Relaxed structures: Mg6Ga2N

In Mg6Ga2N, every Mg atom was replaced by Cu or Cd. Each began in the structure of Mg6Ga2N, and the atoms and the lattice relaxed within its symmetry.

Mg6Ga2N (Fm-3m), relaxed in r2SCAN (VASP):
{"group": "Fm-3m", "cell": {"a": 8.561}, "sites": [["Ga", "8c", 0.25, 0.25, 0.25], ["Mg", "24e", 0, 0, 0.2464], ["N", "4a", 0, 0, 0]]}

Mg6Ga2N (Fm-3m), relaxed in LDA (GPAW):
{"group": "Fm-3m", "cell": {"a": 8.472}, "sites": [["Ga", "8c", 0.25, 0.25, 0.25], ["Mg", "24e", 0, 0, 0.2473], ["N", "4a", 0, 0, 0]]}

Mg6Ga2N (Fm-3m), relaxed in MS2 (VASP):
{"group": "Fm-3m", "cell": {"a": 8.561}, "sites": [["Ga", "8c", 0.25, 0.25, 0.25], ["Mg", "24e", 0, 0, 0.2466], ["N", "4a", 0, 0, 0]]}

Mg6Ga2N (Fm-3m), relaxed in r2SCAN-L (VASP):
{"group": "Fm-3m", "cell": {"a": 8.518}, "sites": [["Ga", "8c", 0.25, 0.25, 0.25], ["Mg", "24e", 0, 0, 0.2475], ["N", "4a", 0, 0, 0]]}

Mg6Ga2N (Fm-3m), relaxed in HSE06 (VASP):
{"group": "Fm-3m", "cell": {"a": 8.605}, "sites": [["Ga", "8c", 0.25, 0.25, 0.25], ["Mg", "24e", 0, 0, 0.2461], ["N", "4a", 0, 0, 0]]}

Mg6Ga2N (Fm-3m), relaxed in HSE12s (VASP):
{"group": "Fm-3m", "cell": {"a": 8.602}, "sites": [["Ga", "8c", 0.25, 0.25, 0.25], ["Mg", "24e", 0, 0, 0.2456], ["N", "4a", 0, 0, 0]]}

Cu6Ga2N (Fm-3m), relaxed in PBEsol (VASP):
{"group": "Fm-3m", "cell": {"a": 7.54}, "sites": [["Cu", "24e", 0, 0, 0.2616], ["Ga", "8c", 0.25, 0.25, 0.25], ["N", "4a", 0, 0, 0]]}

Cu6Ga2N (Fm-3m), relaxed in LDA (GPAW):
{"group": "Fm-3m", "cell": {"a": 7.46}, "sites": [["Cu", "24e", 0, 0, 0.2622], ["Ga", "8c", 0.25, 0.25, 0.25], ["N", "4a", 0, 0, 0]]}

Cu6Ga2N (Fm-3m), relaxed in MS2 (VASP):
{"group": "Fm-3m", "cell": {"a": 7.504}, "sites": [["Cu", "24e", 0, 0, 0.2631], ["Ga", "8c", 0.25, 0.25, 0.25], ["N", "4a", 0, 0, 0]]}

Cu6Ga2N (Fm-3m), relaxed in r2SCAN-L (VASP):
{"group": "Fm-3m", "cell": {"a": 7.619}, "sites": [["Cu", "24e", 0, 0, 0.2621], ["Ga", "8c", 0.25, 0.25, 0.25], ["N", "4a", 0, 0, 0]]}

Cu6Ga2N (Fm-3m), relaxed in HSE06 (VASP):
{"group": "Fm-3m", "cell": {"a": 7.646}, "sites": [["Cu", "24e", 0, 0, 0.2599], ["Ga", "8c", 0.25, 0.25, 0.25], ["N", "4a", 0, 0, 0]]}

Cu6Ga2N (Fm-3m), relaxed in HSE12s (VASP):
{"group": "Fm-3m", "cell": {"a": 7.664}, "sites": [["Cu", "24e", 0, 0, 0.2594], ["Ga", "8c", 0.25, 0.25, 0.25], ["N", "4a", 0, 0, 0]]}

Cd6Ga2N (Fm-3m), unstable to distortion according to a learned potential, relaxed in PBEsol (VASP):
{"group": "Fm-3m", "cell": {"a": 8.855}, "sites": [["Cd", "24e", 0, 0, 0.2622], ["Ga", "8c", 0.25, 0.25, 0.25], ["N", "4a", 0, 0, 0]]}

Cd6Ga2N (Fm-3m), unstable to distortion according to a learned potential, relaxed in LDA (GPAW):
{"group": "Fm-3m", "cell": {"a": 8.693}, "sites": [["Cd", "24e", 0, 0, 0.2629], ["Ga", "8c", 0.25, 0.25, 0.25], ["N", "4a", 0, 0, 0]]}

Cd6Ga2N (Fm-3m), unstable to distortion according to a learned potential, relaxed in r2SCAN-L (VASP):
{"group": "Fm-3m", "cell": {"a": 8.993}, "sites": [["Cd", "24e", 0, 0, 0.2612], ["Ga", "8c", 0.25, 0.25, 0.25], ["N", "4a", 0, 0, 0]]}

Cd6Ga2N (Fm-3m), held on the lattice of Mg6Ga2N, relaxed in r2SCAN (VASP):
{"group": "Fm-3m", "cell": {"a": 8.561}, "sites": [["Cd", "24e", 0, 0, 0.2633], ["Ga", "8c", 0.25, 0.25, 0.25], ["N", "4a", 0, 0, 0]]}

Cd6Ga2N (Fm-3m), held on the lattice of Mg6Ga2N, relaxed in PBEsol (VASP):
{"group": "Fm-3m", "cell": {"a": 8.571}, "sites": [["Cd", "24e", 0, 0, 0.2633], ["Ga", "8c", 0.25, 0.25, 0.25], ["N", "4a", 0, 0, 0]]}

Cd6Ga2N (Fm-3m), held on the lattice of Mg6Ga2N, relaxed in LDA (GPAW):
{"group": "Fm-3m", "cell": {"a": 8.472}, "sites": [["Cd", "24e", 0, 0, 0.2637], ["Ga", "8c", 0.25, 0.25, 0.25], ["N", "4a", 0, 0, 0]]}

Cd6Ga2N (Fm-3m), held on the lattice of Mg6Ga2N, relaxed in r2SCAN-L (VASP):
{"group": "Fm-3m", "cell": {"a": 8.518}, "sites": [["Cd", "24e", 0, 0, 0.2633], ["Ga", "8c", 0.25, 0.25, 0.25], ["N", "4a", 0, 0, 0]]}
